Relaxed structures from a DFT study of the aqueous cleavage of the Sn-O bond of Sn(OH)3-OSi(OH)3 (a cluster model of a silicate of Sn) by acid hydrolysis with H3O⁺; 3 further explicit waters, hydrolysis

They can include metastable forms and fragments. Learned potentials proposed many of the starting structures.

The reactants' complex (15 H, 11 O, 1 Si and 1 Sn atoms, charge +1, singlet), relaxed in B3LYP-D4 in a continuum of water:
28
pbc="F F F"
O -1.688 0.204 -2.414
Si -2.003 0.501 -0.815
O -3.558 0.043 -0.581
O -1.892 2.087 -0.442
O -0.929 -0.378 -0.002
Sn 0.756 -1.433 -0.282
O -0.043 -3.248 0.038
O 1.17 -1.038 1.814
O 0.351 -1.461 -2.459
O 0.241 1.203 2.859
O 1.65 0.495 -0.799
O 2.626 -2.093 -0.563
O 0.638 2.515 0.504
H -2.182 0.653 -3.116
H -4.015 0.341 0.22
H -1.003 2.392 -0.137
H -0.996 -3.178 0.209
H 0.82 -0.186 2.221
H -0.433 -0.876 -2.668
H -0.705 1.142 3.077
H 0.679 1.465 3.685
H 2.106 -1.119 2.068
H 1.333 1.311 -0.289
H 2.622 0.506 -0.8
H 0.148 -2.346 -2.811
H 2.657 -3.061 -0.496
H 1.106 3.363 0.543
H 0.546 2.193 1.434

The products' complex (15 H, 11 O, 1 Si and 1 Sn atoms, charge +1, singlet), relaxed in B3LYP-D4 in a continuum of water:
28
pbc="F F F"
O 2.987 -0.366 0.222
Si 2.155 1.009 0.587
O 0.965 0.699 1.671
O 3.222 2.051 1.246
O 1.572 1.582 -0.815
Sn -1.75 -0.62 -0.668
O -0.943 0.966 -1.559
O -2.838 0.693 0.645
O -0.616 -1.923 -1.957
O -1.271 2.317 1.844
O -3.477 -1.4 -1.204
O -0.685 -1.261 0.89
O 1.877 -2.196 -1.536
H 3.452 -0.839 0.93
H 0.37 -0.075 1.463
H 2.924 2.933 1.517
H -1.466 1.772 -1.411
H -3.451 0.264 1.267
H 2.277 -1.56 -0.895
H -0.411 1.835 1.88
H 0.4 -2.008 -1.775
H -2.25 1.351 1.18
H -1.504 2.51 2.765
H -3.346 -2.172 -1.781
H -0.734 -1.786 -2.913
H -0.165 -2.055 0.679
H 2.06 -3.077 -1.174
H 0.648 1.353 -1.098
